Relaxed point defects in BiScNa2Te4 (P2/m)

Each is one defect in a periodic cell, named by the atoms that it adds and removes. Nearby atoms may have rearranged, and its site needn't be the most stable one. Unless it was free, the lattice is the bulk crystal's, which may come from another functional.

One interstitial H atom (Bi4HNa8Sc4Te16, net moment 1 μB), relaxed in r2SCAN+rVV10 with the lattice free:
33
Lattice="5.0765 -0.0029 7.4547 7.568 8.6842 0.0247 -7.5837 8.6979 -0.0204" pbc="T T T"
Sc -3.802 6.531 -0.006
Sc 3.777 6.523 0.044
Bi -0.037 8.685 0.007
Bi -0.018 13.029 0.003
H -2.369 6.188 1.238
Te 1.374 2.157 1.745
Te 4.942 8.706 1.688
Te -2.634 8.772 1.697
Te 1.368 10.86 1.739
Te -2.641 13.048 1.671
Te 1.341 6.511 1.75
Te 4.952 12.895 1.751
Te 1.352 15.201 1.759
Na 2.524 4.341 3.726
Na 6.298 6.515 3.727
Na 2.528 8.675 3.729
Na -1.25 10.894 3.727
Na 2.492 13.032 3.737
Na -1.253 6.554 3.753
Na 10.089 8.666 3.761
Na 6.37 10.784 3.809
Te 3.69 2.162 5.702
Te 3.695 6.499 5.715
Te 3.678 10.859 5.706
Te 3.666 15.198 5.718
Te 7.678 4.355 5.799
Te 0.101 8.714 5.758
Te 7.671 8.654 5.798
Te 7.662 13.027 5.775
Bi 5.102 4.311 7.427
Sc 1.274 10.852 7.444
Sc 8.819 10.854 7.42
Bi 5.059 17.369 7.455
